Relaxed structures: amorphous SiO2/HfO2 with an oxide layer of 50% Nd and 50% Ra

Each slab has the added oxide between SiO2 below and HfO2 above. Learned potentials melted, quenched and relaxed it. DFT then relaxed only its middle, for up to 12 steps.

A slab (Hf24Nd4O106Ra4Si24), relaxed in r2SCAN:
162
Lattice="10.5 0 0 0 10.5 0 0 0 30" pbc="T T F"
O 5.676 0.878 5.304
O 5.989 3.707 5.436
O 4.788 8.552 5.52
O 7.83 5.786 5.712
O 5.156 6.067 6.066
Si 5.198 10.013 6.123
Si 5.959 2.256 6.186
Si 6.423 5.077 6.212
O -0.001 6.681 6.159
O 2.629 6.923 6.198
Si 4.192 7.309 6.426
O 2.158 2.069 6.58
O 1.403 4.589 6.576
Si 8.938 6.659 6.566
O 8.448 8.192 6.559
O 8.978 0.225 6.794
O 7.445 2.252 6.809
O 3.774 10.405 6.792
Si 1.363 6.176 6.899
O 10.113 2.678 7.102
O 6.44 9.789 7.144
O 4.737 2.256 7.286
Si 1.163 3.161 7.262
Si 3.377 1.341 7.376
Si 8.837 1.728 7.407
Si 8.029 9.513 7.352
O 6.666 4.734 7.806
O 4.245 7.67 8.024
O 8.926 6.031 8.077
O 1.363 6.406 8.527
O 6.693 7.176 8.647
O 1.645 3.34 8.818
Si 7.486 5.762 8.76
O 2.813 1.052 8.873
O 8.643 1.626 9.014
O 8.263 9.516 8.962
Si 5.213 7.354 9.264
Si 8.011 0.387 9.832
O 6.392 0.475 9.957
O 4.735 6.011 9.97
O 7.616 4.967 10.125
Si 0.803 6.276 10.094
O 5.036 8.663 10.2
Si 2.101 3.489 10.327
Si 2.736 0.748 10.467
O 3.647 3.809 10.618
O 9.854 6.323 10.671
O 1.991 9.866 10.848
O 1.324 4.813 10.855
Si 5.492 10.039 10.902
O 1.92 2.037 11.06
O 1.604 7.35 11.106
O 4.173 0.498 11.237
Si 4.462 5.05 11.227
O 8.608 0.477 11.29
Si 7.163 5.267 11.624
O 5.788 4.423 11.866
O 6.871 6.825 11.856
Si 1.843 8.686 11.946
O 6.104 9.681 12.347
O 3.744 5.926 12.38
O 8.187 4.548 12.668
Si 8.648 0.621 12.909
Nd 10.482 5.527 12.951
O 3.065 8.329 13.016
O 0.784 9.354 13.029
O 10.192 1.297 13.064
O 9.128 7.174 13.33
O 8.642 9.579 13.412
Hf 7.277 7.944 13.489
Si 3.935 6.955 13.624
O 7.536 1.421 13.722
Si 0.815 0.394 13.796
Nd 4.503 10.188 13.914
O 2.343 0.827 13.973
O 5.201 7.897 14.029
Si 7.842 4.651 14.304
O 7.067 6.057 14.562
O 0.857 6.885 14.598
Hf 10.066 8.418 14.684
O 9.355 4.521 14.861
O 3.654 6.076 14.936
O 6.757 3.681 15.004
O 0.06 10.495 15.184
O 8.131 8.322 15.502
O 5.819 10.048 15.757
Nd 6.89 1.656 15.945
Ra 2.068 2.905 16.296
Nd 5.321 4.999 16.336
O 0.084 8.469 16.698
O 4.762 2.405 16.797
Ra 9.086 6.134 17.038
Ra 2.408 7.267 17.014
Hf 6.778 8.729 17.044
O 6.318 6.836 17.264
Hf 10.081 10.38 17.307
O 1.501 0.627 17.351
O 8.709 1.466 17.375
O 3.444 4.714 17.83
O 6.629 3.817 18.119
O 8.522 9.155 18.134
O 9.623 4.081 18.589
O 5.804 9.199 18.656
Hf 4.729 2.538 18.882
O 2.531 2.558 18.911
O 2.508 9.101 18.923
Hf 8.057 2.838 18.994
Hf 2.03 0.537 19.227
O 10.468 0.034 19.314
O 6.52 1.515 19.5
O 1.183 6.116 19.544
O 4.086 0.761 19.654
Hf 2.625 4.578 19.809
O 9.052 6.862 19.765
O 3.678 6.332 19.939
Hf 9.368 8.828 20.049
Ra 6.22 6.336 20.152
Hf 9.926 5.081 20.33
Hf 5.754 10.221 20.293
Hf 2.566 7.844 20.441
O 4.381 3.727 20.513
O 8.12 3.88 20.708
O 0.917 3.841 20.832
O 7.597 9.143 20.826
O 0.72 8.588 20.902
O 4.337 8.831 20.913
O 2.557 5.087 22.473
O 6.055 5.09 22.472
O 9.548 5.091 22.473
O 2.556 10.337 22.473
O 6.056 10.34 22.474
O 9.549 10.342 22.475
O 2.561 2.561 22.665
O 6.061 2.563 22.67
O 9.56 2.565 22.67
O 2.562 7.811 22.666
O 6.062 7.814 22.671
O 9.559 7.815 22.67
Hf 0.811 3.677 22.957
Hf 4.311 3.678 22.957
Hf 7.809 3.681 22.96
Hf 0.811 8.927 22.957
Hf 4.312 8.928 22.958
Hf 7.809 8.931 22.962
Hf 2.561 1.092 24.057
Hf 6.061 1.093 24.06
Hf 9.56 1.095 24.059
Hf 2.561 6.341 24.055
Hf 6.061 6.341 24.059
Hf 9.56 6.344 24.058
O 0.807 5.048 24.425
O 4.31 5.047 24.428
O 7.806 5.051 24.432
O 0.807 10.298 24.427
O 4.311 10.298 24.43
O 7.806 10.302 24.434
O 0.813 2.239 24.483
O 4.309 2.24 24.484
O 7.812 2.243 24.485
O 0.813 7.489 24.483
O 4.31 7.489 24.484
O 7.812 7.492 24.486

A slab (Hf24Nd4O106Ra4Si24), relaxed in r2SCAN:
162
Lattice="10.5 0 0 0 10.5 0 0 0 30" pbc="T T F"
O 8.543 4.627 5.445
O 1.223 1.496 5.476
O 0.797 4.043 5.469
O 10.306 6.548 5.467
O 5.775 4.204 5.706
O 3.434 2.932 5.76
O 0.224 9.252 5.805
Si 10.056 5 5.949
Si 1.808 2.898 6.085
Si 1.114 0.074 6.257
Si 7.151 4.893 6.269
O 6.842 6.506 6.301
O 2.092 7.518 6.297
Si 0.482 7.724 6.349
O 2.669 10.062 6.31
O 4.549 8.046 6.607
Si 4.738 3.371 6.663
Si 3.081 8.616 6.945
Si 5.918 7.465 7.238
O 5.706 2.26 7.433
O 0.391 0.531 7.625
O 10.038 4.964 7.58
O 1.788 3.089 7.722
O 7.397 4.171 7.716
O 6.677 8.809 7.72
O 8.363 1.619 7.81
O 4.088 4.281 7.859
O 0.072 7.45 7.924
Si 7.131 2.637 8.2
Si 9.507 0.617 8.433
O 5.611 6.534 8.53
O 2.691 8.867 8.51
O 8.942 9.605 8.537
Si 2.647 4.184 8.595
O 1.87 5.605 8.584
Si 0.286 5.98 8.605
Si 7.537 9.067 9.065
O 7.251 2.528 9.821
O 4.576 1.304 9.938
O 6.787 10.264 9.87
O 9.626 1.142 9.978
O 10.021 6.103 10.005
Si 6.433 6.515 9.951
O 7.504 7.755 9.984
O 2.832 3.476 10.051
O 7.416 5.242 10.134
Si 2.833 8.944 10.121
O 9.542 3.651 10.444
O 4.436 9.177 10.369
Si 5.355 0.014 10.554
Si 8.664 2.273 10.661
Si 8.953 5.138 10.722
O 2.199 7.593 10.734
Si 3.971 2.544 10.808
O 2.108 10.132 10.985
O 5.442 6.58 11.21
O 5.004 3.517 11.452
O 3.087 1.801 11.985
O 5.591 0.267 12.138
O 8.314 2.163 12.21
O 1.118 5.62 12.247
Si 1.892 7.028 12.238
O 8.695 5.354 12.283
Si 2.307 0.399 12.418
Nd 6.7 4.046 12.738
O 3.379 6.753 12.846
Si 4.979 6.884 12.754
Nd 1.52 3.431 12.886
O 1.05 0.944 13.227
O 1.067 7.991 13.249
O 5.406 8.384 13.22
O 3.382 10.108 13.432
Si 5.063 9.959 13.46
O 5.748 5.9 13.736
Nd 9.98 6.149 14.066
O 3.227 3.916 14.238
Ra 8.697 0.874 14.572
O 6.691 3.006 14.741
O 0.614 4.312 14.717
O 5.776 10.466 14.778
O 8.207 5.21 15.282
Hf 2.453 5.293 15.466
Nd 1.87 8.666 15.465
O 3.509 6.957 15.667
O 0.869 6.637 15.839
Si 7.566 3.819 15.863
Ra 4.454 2.088 16.063
Ra 5.999 7.151 16.199
O 8.669 2.774 16.384
O 10.362 9.583 16.576
O 3.123 9.957 16.909
O 6.521 4.282 17.044
O 2.758 4.219 17.089
Ra 10.241 4.577 17.564
Hf 9.959 9.843 18.422
O 8.172 8.613 18.533
O 8.35 0.649 18.715
O 5.059 0.742 18.712
O 8.162 5.859 18.735
O 4.904 6.03 18.73
O 5.09 8.703 18.699
O 1.627 6.031 18.757
Hf 3.361 9.98 18.808
O 1.339 0.293 18.863
O 4.817 3.466 19.006
Hf 6.507 4.718 19.043
Hf 3.187 4.769 18.984
Hf 6.703 9.814 19.23
O 10.173 2.846 19.729
O 10.361 8.311 19.704
O 2.509 3.21 19.994
O 2.978 8.394 20.06
O 6.978 3.116 20.169
Hf 8.47 7.18 20.171
Hf 1.276 1.709 20.316
Hf 8.566 1.877 20.315
Hf 4.989 1.976 20.297
Hf 1.346 7.106 20.337
Hf 4.883 7.333 20.305
O 6.714 8.413 20.643
O 3.271 0.735 20.691
O 6.623 0.66 20.797
O 3.247 5.922 20.815
O 6.556 5.906 20.774
O 10.105 6.034 20.838
O 10.073 0.53 20.859
O 1.391 1.829 22.44
O 4.898 1.825 22.435
O 8.403 1.826 22.435
O 1.401 7.081 22.449
O 4.907 7.08 22.441
O 8.402 7.078 22.444
O 1.398 4.555 22.638
O 4.902 4.552 22.626
O 8.401 4.551 22.635
O 1.396 9.8 22.641
O 4.897 9.8 22.634
O 8.401 9.798 22.637
Hf 3.147 0.417 22.924
Hf 6.65 0.414 22.918
Hf 10.147 0.418 22.925
Hf 3.152 5.671 22.925
Hf 6.652 5.669 22.923
Hf 10.149 5.67 22.931
Hf 1.397 3.082 24.025
Hf 4.899 3.082 24.017
Hf 8.398 3.078 24.021
Hf 1.399 8.334 24.035
Hf 4.9 8.331 24.028
Hf 8.399 8.33 24.031
O 3.147 1.79 24.392
O 6.65 1.786 24.387
O 10.145 1.787 24.398
O 3.152 4.231 24.447
O 6.646 4.228 24.448
O 3.157 7.039 24.399
O 6.65 7.036 24.401
O 10.148 7.038 24.406
O 10.147 4.229 24.455
O 3.148 9.482 24.455
O 6.649 9.48 24.451
O 10.147 9.481 24.459

A slab (Hf24Nd4O106Ra4Si24), relaxed in r2SCAN:
162
Lattice="10.5 0 0 0 10.5 0 0 0 30" pbc="T T F"
O 4.267 8.167 5.42
O 4.216 2.88 5.548
O 5.078 5.465 5.473
O 3.462 0.288 5.662
O 1.594 2.156 5.942
O 9.48 2.924 5.86
O 6.843 3.628 5.912
Si 5.203 6.975 6.099
O 1.657 8.867 6.059
Si 3.172 1.799 6.219
Si 5.261 3.991 6.173
O 6.788 7.422 6.201
Si 3.259 9.254 6.17
O 10.28 0.239 6.295
O 8.656 5.58 6.382
O 9.494 8.159 6.431
Si 0.085 1.847 6.491
Si 8.335 3.964 6.487
Si 0.212 9.227 6.782
Si 8.275 7.118 6.863
O 4.516 6.729 7.538
O 3.715 9.208 7.74
O 3.427 1.845 7.83
O 4.916 3.97 7.785
O 0.013 2.103 8.092
O 8.313 3.641 8.067
O 0.502 9.185 8.4
O 8.092 7.309 8.483
Si 3.869 7.798 8.538
Si 4.4 2.756 8.758
Si 9.313 2.744 8.961
O 2.362 7.375 8.966
O 5.733 1.923 9.153
Si 1.067 8.129 9.486
O 8.32 1.668 9.704
O 10.422 6.998 9.731
Si 8.856 7.334 9.893
O 4.661 8.009 9.934
O 3.643 3.162 10.126
O 10.005 3.679 10.111
Si 6.893 2.293 10.194
O 7.146 3.88 10.306
O 8.821 8.829 10.508
O 5.434 5.705 10.729
O 2.474 1.092 10.812
O 1.456 9.019 10.762
O 8.083 6.321 10.921
Si 6.887 5.202 11.137
Si 4.72 7.074 11.273
Si 1.518 10.48 11.444
Si 2.882 2.674 11.549
O 10.388 0.36 11.582
Si 0.149 3.927 11.577
O 6.452 1.873 11.688
O 0.935 5.336 11.704
O 3.225 6.763 11.846
Si 9.239 9.709 11.802
O 1.241 2.805 11.939
O 7.73 10.23 12.245
O 3.275 4.189 12.326
Si 2.36 5.52 12.524
O 5.632 7.602 12.47
O 5 10.279 12.493
Si 6.414 0.579 12.659
O 9.461 3.774 12.722
O 6.994 4.864 12.741
O 3.703 1.957 12.884
O 2.215 10.201 12.918
O 9.653 8.892 13.1
Si 3.669 0.373 13.28
Nd 7.709 7.723 13.468
Si 8.346 4.499 13.684
O 2.119 5.834 14.064
O 6.583 1.072 14.175
O 8.797 5.891 14.323
Ra 9.751 1.145 14.518
Nd 5.372 3.288 14.52
Ra 3.989 7.574 14.742
O 3.867 0.105 14.837
O 7.767 3.507 14.803
O 6.779 8.428 15.312
O 4.955 5.165 15.535
O 1.33 1.935 15.627
Nd 5.901 10.429 16.147
Ra 2.161 4.27 16.203
Nd 2.187 0.214 16.717
O 4.9 2.223 16.666
Ra 7.301 5.882 16.674
O 0.154 9.594 16.872
O 4.224 9.207 17.023
O 6.11 0.301 18.461
O 1.033 1.13 18.554
O 5.994 4.207 18.612
O 0.697 7.328 18.648
O 8.696 7.431 18.648
O 8.909 0.577 18.738
Hf 4.816 2.351 18.691
O 0.729 4.096 18.674
O 3.48 4.067 18.684
O 8.733 4.079 18.732
O 5.946 7.411 18.665
Hf 10.007 9.15 18.651
O 3.55 0.593 18.757
O 3.438 7.395 18.854
Hf 4.683 9.185 18.991
Hf 10.047 2.346 19.174
Hf 4.747 5.772 19.226
Hf 10.056 5.758 19.239
O 0.977 9.404 20.044
Hf 7.396 0.45 20.143
Hf 2.139 0.666 20.237
O 6.242 2.223 20.17
Hf 7.314 4.004 20.228
Hf 2.027 7.581 20.235
Hf 7.346 7.568 20.248
Hf 2.132 4.012 20.278
O 6.188 9.259 20.453
O 3.471 2.347 20.64
O 0.953 5.771 20.638
O 6.199 5.772 20.607
O 8.712 9.229 20.616
O 8.688 2.3 20.711
O 0.879 2.369 20.683
O 8.707 5.795 20.727
O 3.408 9.294 20.673
O 3.454 5.703 20.758
O 2.297 0.538 22.368
O 7.547 0.535 22.368
O 2.297 4.035 22.37
O 7.544 4.037 22.37
O 2.297 7.537 22.367
O 7.547 7.532 22.367
O 4.824 0.537 22.569
O 10.077 0.533 22.568
O 4.824 4.039 22.568
O 10.075 4.031 22.569
O 4.825 7.537 22.566
O 10.075 7.534 22.566
Hf 3.714 2.288 22.852
Hf 8.964 2.282 22.854
Hf 3.713 5.788 22.853
Hf 8.964 5.783 22.852
Hf 3.714 9.286 22.853
Hf 8.965 9.285 22.852
Hf 1.053 0.532 23.956
Hf 6.299 0.535 23.955
Hf 1.05 4.031 23.955
Hf 6.299 4.037 23.956
Hf 1.05 7.533 23.954
Hf 6.302 7.535 23.954
O 2.348 2.284 24.326
O 7.595 2.284 24.325
O 2.348 5.787 24.326
O 7.598 5.788 24.327
O 2.348 9.284 24.326
O 7.597 9.288 24.324
O 5.154 2.289 24.381
O 10.407 2.282 24.38
O 5.157 5.789 24.38
O 10.408 5.783 24.378
O 5.156 9.285 24.38
O 10.407 9.283 24.379

A slab (Hf24Nd4O106Ra4Si24), relaxed in r2SCAN:
162
Lattice="10.5 0 0 0 10.5 0 0 0 30" pbc="T T F"
O 6.141 0.869 5.328
O 4.824 8.987 5.449
O 5.346 5.989 5.506
O 8.602 1.873 5.615
O 6.362 3.542 5.555
O 3.577 0.885 5.949
Si 7.016 2.098 5.955
Si 4.957 0.007 6.056
O 0.947 1.643 6.089
O 10.083 3.88 6.078
O 9.335 6.486 6.139
Si 5.143 7.518 6.116
O 1.465 5.712 6.183
Si 9.977 2.309 6.424
Si 5.979 4.816 6.485
Si 10.425 5.354 6.634
O 6.708 7.78 6.596
O 1.809 9.721 6.741
Si 2.174 0.802 6.769
Si 7.979 6.825 7.014
O 3.753 7.246 6.979
O 7.331 5.355 7.204
Si 2.366 6.455 7.333
O 6.782 2.084 7.568
O 5.356 10.391 7.654
O 5.014 4.557 7.765
O 1.222 7.476 7.878
O 9.706 1.882 7.97
Si 1.21 9.049 8.088
O 10.347 5.186 8.25
O 8.545 7.534 8.334
Si 6.513 0.741 8.425
O 2.41 1.189 8.365
O 10.334 9.829 8.364
O 7.905 10.429 8.443
O 2.702 5.34 8.46
Si 9.359 0.531 8.805
Si 4.13 4.897 9.081
O 2.219 9.369 9.365
Si 2.448 0.421 9.804
Si 10.474 5.318 9.836
O 6.071 1.337 9.856
O 4.188 3.456 9.86
Si 8.345 7.266 9.929
O 4.596 6.082 10.015
O 9.273 1.028 10.34
O 9.003 5.822 10.332
O 6.83 7.202 10.419
O 0.488 3.917 10.477
O 0.965 6.438 10.52
O 3.744 0.92 10.604
Si 4.832 2.146 10.58
O 9.089 8.496 10.692
O 1.28 0.735 10.891
Si 5.509 6.687 11.204
Si 10.33 0.978 11.543
O 4.786 8.078 11.688
O 5.369 2.499 12.05
Si 0.982 3.639 12.013
Si 1.023 6.619 12.13
Si 9.306 8.715 12.302
O 10.491 2.342 12.429
O 2.456 3.218 12.4
O 5.725 5.632 12.395
O 9.889 10.253 12.518
O 2.463 7.145 12.566
O 10.445 7.645 12.736
O 0.675 5.112 12.788
Si 3.664 8.208 12.878
O 7.954 8.479 13.106
O 3.303 9.731 13.149
Ra 6.221 0.096 13.429
Hf 5.11 3.863 13.617
Nd 2.402 1.352 13.876
O 4.48 7.533 14.123
O 6.691 4.322 14.548
Nd 7.28 6.704 14.534
O 3.746 4.968 14.595
O 4.38 2.122 14.656
O 0.95 2.622 15.273
Si 4.025 6.426 15.259
Nd 0.949 5.018 15.47
O 9.369 6.488 15.464
O 6.392 0.895 15.879
O 2.561 6.793 15.855
O 2.456 0.533 16.13
O 5.378 6.481 16.172
O 7.383 8.393 16.229
O 4.386 9.352 16.235
O 9.019 1.367 16.391
O 0.215 9.512 16.398
Hf 4.505 0.88 16.571
Hf 0.453 1.133 16.631
Ra 8.009 3.978 16.95
Hf 9.354 7.97 17.04
Nd 2.301 8.714 17.137
O 0.118 4.693 17.404
Hf 5.655 8.248 17.405
Hf 7.613 0.391 17.459
O 4.045 1.999 18.201
O 0.524 7.444 18.212
O 5.604 10.37 18.196
O 8.568 6.392 18.251
O 3.994 7.428 18.329
O 8.775 9.487 18.262
O 0.664 1.508 18.537
O 7.517 1.961 18.591
O 6.533 8.01 19.136
Hf 0.036 5.634 19.177
O 6.898 4.559 19.713
O 3.277 9.666 19.717
Hf 4.217 0.923 19.823
O 9.455 3.92 19.826
O 1.487 4.393 19.793
Hf 7.496 6.488 20.009
Ra 4.095 4.387 20.125
Hf 0.626 2.658 20.212
Ra 0.118 9.466 20.238
Hf 7.745 2.816 20.335
Hf 4.082 7.882 20.294
O 2.481 1.704 20.731
O 9.399 6.702 20.728
O 5.844 1.708 20.771
O 2.543 6.862 20.777
O 9.404 1.576 20.851
O 5.616 6.615 20.905
O 0.632 2.917 22.47
O 4.125 2.919 22.468
O 7.633 2.916 22.467
O 0.631 8.166 22.465
O 4.126 8.169 22.465
O 7.633 8.167 22.462
O 0.635 0.39 22.66
O 4.133 0.394 22.659
O 7.635 0.392 22.661
O 0.636 5.639 22.661
O 4.133 5.643 22.66
O 7.635 5.641 22.654
Hf 5.886 6.758 22.946
Hf 9.386 6.758 22.948
Hf 2.383 1.511 22.952
Hf 5.885 1.509 22.951
Hf 9.386 1.508 22.952
Hf 2.384 6.76 22.951
Hf 7.636 4.175 24.047
Hf 0.634 9.422 24.05
Hf 4.133 9.425 24.049
Hf 7.635 9.421 24.048
Hf 0.635 4.173 24.054
Hf 4.134 4.176 24.051
O 2.383 2.883 24.424
O 5.883 2.884 24.419
O 9.385 2.881 24.423
O 2.381 8.133 24.42
O 5.884 8.132 24.414
O 9.383 8.13 24.417
O 2.385 0.075 24.479
O 5.884 0.073 24.477
O 9.385 0.071 24.479
O 2.386 5.326 24.481
O 5.887 5.324 24.475
O 9.383 5.324 24.477

A slab (Hf24Nd4O106Ra4Si24), relaxed in r2SCAN:
162
Lattice="10.5 0 0 0 10.5 0 0 0 30" pbc="T T F"
O 1.266 4.502 5.324
O 0.423 7.21 5.432
O 9.204 5.132 5.501
O 2.024 1.841 5.649
O 6.231 4.824 5.689
O 1.295 9.807 5.717
O 7.524 7.031 5.757
O 6.347 9.361 5.838
Si 0.225 5.643 5.888
O 9.134 9.117 5.872
O 3.734 3.728 6.033
Si 7.704 5.474 6.095
Si 2.143 3.384 6.153
Si 0.193 8.676 6.157
O 3.873 10.435 6.241
Si 7.675 8.526 6.319
Si 2.305 0.413 6.383
Si 4.957 4.532 6.717
Si 5.14 9.681 6.914
O 4.251 5.845 7.356
O 0.579 5.734 7.482
O 7.866 5.01 7.644
O 1.551 3.405 7.695
O 4.654 8.32 7.653
O 0.396 8.59 7.749
O 5.615 3.677 7.934
O 7.579 8.41 7.944
O 2.048 0.667 7.966
O 5.914 10.472 8.116
O 7.849 2.363 8.383
Si 4.088 7.032 8.443
Si 7.139 3.821 8.463
Si 1.022 4.642 8.607
O 2.556 7.418 8.793
Si 7.001 9.549 8.939
Si 1.189 8.236 9.097
O 8.351 10.381 9.249
O 10.336 1.42 9.331
Si 1.31 0.693 9.41
Si 8.711 1.44 9.47
O 2.363 4.88 9.558
O 10.331 4.324 9.663
O 4.976 6.651 9.708
O 1.377 9.655 9.869
O 7.1 4.422 9.969
O 0.224 7.408 10.087
O 6.489 9.031 10.358
O 2.181 1.481 10.516
O 4.638 0.469 10.869
O 8.057 1.799 10.904
Si 2.73 4.632 11.124
Si 10.244 4.565 11.278
Si 4.872 6.798 11.309
Si 3.525 1.578 11.414
O 3.631 3.27 11.398
Si 7.366 5.037 11.42
Nd 9.127 8.304 11.445
O 8.935 5.618 11.504
Si 5.467 9.683 11.551
O 4.529 8.308 11.747
O 3.697 5.777 11.796
O 6.354 6.254 11.822
O 1.256 4.812 11.855
O 9.728 3.283 12.082
Si 8.292 2.543 12.32
O 9.937 10.159 12.269
O 7.171 3.798 12.456
O 6.348 9.947 12.802
O 3.582 1.258 12.986
O 9.872 8.012 13.612
O 8.242 1.749 13.664
Si 10.324 9.593 13.738
O 0.843 2.02 14.108
O 1.392 9.68 14.14
Nd 4.91 3.617 14.511
Hf 2.449 0.881 14.569
O 9.545 10.359 14.995
Hf 9.73 2.04 15.062
O 3.122 2.661 15.382
Ra 6.292 10.241 15.41
O 9.156 3.896 15.619
O 6.361 2.514 15.689
Ra 0.98 6.77 15.691
O 4.799 5.134 16.055
O 3.365 10.432 16.058
O 3.459 7.513 16.734
O 0.072 1.455 16.837
O 8.205 9.079 16.939
Si 9.462 4.492 17.116
Hf 9.977 10.027 17.124
O 0.555 4.367 17.302
O 8.987 6.042 17.397
O 1.026 8.86 17.371
Nd 2.31 2.703 17.564
Hf 6.525 2.788 17.63
Hf 4.375 6.044 17.721
Hf 3.109 9.244 17.763
O 7.076 0.928 17.997
O 4.677 2.19 18.065
O 8.395 3.78 18.175
O 5.091 9.676 18.541
O 5.889 4.646 18.627
O 2.977 4.862 18.577
O 5.923 7.136 18.621
O 2.522 0.528 18.782
Hf 7.527 9.414 18.822
Hf 7.589 5.987 18.971
O 9.373 10.187 18.999
O 3.063 8.011 19.417
Hf 5.252 0.947 19.642
O 8.218 7.706 19.694
O 1.391 2.816 19.876
O 6.576 2.451 20.032
Ra 9.241 2.216 20.283
Ra 0.351 8.129 20.412
Hf 2.308 4.495 20.487
O 6.759 10.252 20.53
Hf 2.286 1.169 20.628
Hf 5.577 4.036 20.616
Nd 4.922 8.227 20.604
O 3.918 2.697 20.654
O 7.279 5.221 20.87
O 0.716 5.44 21.019
O 4.005 0.027 21.061
O 0.617 0.308 21.137
O 4.085 5.467 21.064
O 2.253 3.963 22.713
O 5.757 3.955 22.716
O 9.253 3.958 22.713
O 2.248 9.209 22.713
O 5.755 9.206 22.718
O 9.245 9.209 22.716
O 2.254 1.233 22.915
O 5.754 1.23 22.922
O 9.252 1.234 22.917
O 2.252 6.485 22.899
O 5.75 6.479 22.907
O 9.249 6.483 22.903
Hf 0.5 0.119 23.202
Hf 4.001 0.119 23.209
Hf 7.502 0.116 23.21
Hf 0.5 5.368 23.191
Hf 3.999 5.366 23.197
Hf 7.501 5.364 23.197
Hf 2.254 2.705 24.299
Hf 5.755 2.701 24.303
Hf 9.255 2.704 24.301
Hf 2.25 7.949 24.292
Hf 5.752 7.947 24.297
Hf 9.25 7.947 24.295
O 0.505 1.553 24.73
O 4.003 1.553 24.735
O 7.505 1.551 24.738
O 0.502 3.994 24.664
O 4.001 3.992 24.669
O 7.505 3.991 24.671
O 0.501 6.798 24.719
O 3.998 6.797 24.723
O 7.5 6.795 24.723
O 0.496 9.238 24.667
O 3.996 9.237 24.671
O 7.499 9.236 24.677

A slab (Hf24Nd4O106Ra4Si24), relaxed in r2SCAN:
162
Lattice="10.5 0 0 0 10.5 0 0 0 30" pbc="T T F"
O 4.432 2.27 5.296
O 1.666 3.479 5.412
O 6.175 0.134 5.581
O 9.395 3.806 5.64
O 7.003 2.709 5.713
Si 5.783 1.675 6.023
Si 3.135 2.977 6.029
O 8.606 9.774 5.964
O 6.801 7.912 6.237
O 7.207 5.324 6.255
O 0.163 8.031 6.287
Si 0.353 3.848 6.364
Si 7.929 3.869 6.366
Si 7.053 9.508 6.407
O 0.58 0.2 6.521
O 3.737 4.37 6.594
O 2.503 6.864 6.74
Si 10.016 9.482 6.704
O 2.725 1.775 7.034
O 0.433 5.36 6.981
Si 6.63 6.561 7.142
Si 0.928 6.899 7.193
Si 3.577 5.791 7.339
O 5.041 6.431 7.431
Si 1.262 1.297 7.524
O 0.365 2.667 7.511
O 5.627 1.62 7.657
O 8.175 3.65 7.953
O 6.676 9.743 7.98
O 9.646 9.429 8.272
O 7.392 6.573 8.587
Si 6.426 0.661 8.715
O 0.65 7.372 8.749
O 2.892 5.455 8.771
O 1.536 0.612 8.952
O 7.923 1.244 8.977
Si 8.172 2.815 9.361
Si 10.285 8.563 9.474
O 5.459 0.358 9.979
O 9.595 3.061 9.985
Si 7.82 6.846 10.114
O 5.133 4.974 10.204
Si 3.663 5.647 10.218
O 6.815 3.04 10.294
O 9.104 7.88 10.305
Si 1.518 0.236 10.529
O 0.808 9.248 10.518
Nd 0.016 4.949 10.573
O 8.341 5.48 10.701
O 3.964 7.132 10.764
O 6.61 7.648 10.793
O 3.028 0.245 11.101
Si 5.683 3.755 11.164
O 2.57 4.959 11.23
Si 4.659 0.139 11.388
O 0.459 1.089 11.398
O 4.225 3.077 11.519
Si 5.261 7.635 11.658
O 4.87 9.138 12.017
Si 3.02 3.795 12.339
O 5.298 1.064 12.513
O 1.772 2.851 12.565
O 9.73 3.305 12.577
O 6.23 4.208 12.611
Si 0.342 2.071 12.711
O 0.106 5.702 12.706
O 5.6 6.721 12.968
Si 9.575 4.728 13.441
O 8.159 5.669 13.477
Si 6.513 5.487 13.563
O 3.405 4.492 13.736
Ra 9.819 8.908 13.774
O 0.132 1.179 13.994
Hf 6.057 0.539 14.333
O 7.57 9.899 14.324
O 9.611 4.312 14.986
O 6.353 5.331 15.158
Si 3.109 4.047 15.297
O 4.66 10.184 15.366
O 1.576 3.649 15.601
O 4.166 2.928 15.716
O 6.369 1.596 15.949
O 8.807 7.489 15.867
Hf 8.412 5.603 15.951
Nd 0.514 1.523 16.318
O 1.269 6.882 16.342
O 3.334 5.258 16.383
O 10.447 9.605 16.424
Ra 3.566 8.194 16.775
Hf 4.475 1.202 16.889
O 2.572 0.7 17.009
Ra 7.754 9.996 17.183
Hf 1.282 4.98 17.256
Hf 10.361 7.84 17.312
Nd 5.356 4.47 17.385
O 9.89 5.561 17.435
O 7.483 5.053 17.572
O 9.25 1.651 17.67
O 5.218 10.344 18.22
O 1.286 3.198 18.348
O 5.159 6.585 18.421
O 4.816 2.526 18.5
O 1.373 8.312 18.67
O 8.775 7.482 18.817
O 1.638 5.627 19.197
Hf 8.243 5.434 19.394
Ra 1.652 0.301 19.485
O 9.308 10.091 19.735
Nd 8.708 2.061 19.782
O 6.716 4.025 19.805
O 9.696 4.284 19.946
O 3.844 8.765 20.091
Hf 5.267 7.218 20.218
Hf 5.22 10.316 20.213
Hf 1.263 3.744 20.273
Hf 1.852 7.282 20.253
O 6.651 8.891 20.323
Hf 5.06 2.978 20.474
O 3.249 3.687 20.507
Hf 8.693 8.5 20.564
O 6.615 1.327 20.731
O 3.849 1.17 20.826
O 0.24 2.009 20.827
O 7.171 6.515 20.813
O 3.567 6.397 20.915
O 10.455 7.224 20.917
O 1.752 5.018 22.471
O 5.251 5.021 22.469
O 8.761 5.02 22.471
O 1.753 10.268 22.47
O 5.254 10.272 22.47
O 8.761 10.268 22.471
O 1.752 2.297 22.666
O 5.249 2.299 22.663
O 8.75 2.297 22.668
O 1.749 7.546 22.67
O 5.249 7.548 22.667
O 8.746 7.546 22.669
Hf 0.001 1.183 22.954
Hf 3.5 1.185 22.954
Hf 6.999 1.187 22.955
Hf 3.498 6.436 22.956
Hf 6.997 6.435 22.957
Hf 10.498 6.434 22.957
Hf 1.752 3.77 24.055
Hf 5.25 3.771 24.054
Hf 8.753 3.77 24.055
Hf 1.75 9.021 24.056
Hf 5.25 9.021 24.055
Hf 8.75 9.02 24.056
O 0.002 5.065 24.43
O 3.5 5.066 24.428
O 7.001 5.064 24.426
O 0.002 10.314 24.428
O 3.499 10.316 24.427
O 7.002 10.315 24.425
O 0.002 2.624 24.478
O 3.502 2.624 24.48
O 6.998 2.625 24.479
O 3.5 7.876 24.481
O 6.996 7.874 24.483
O 10.497 7.874 24.48
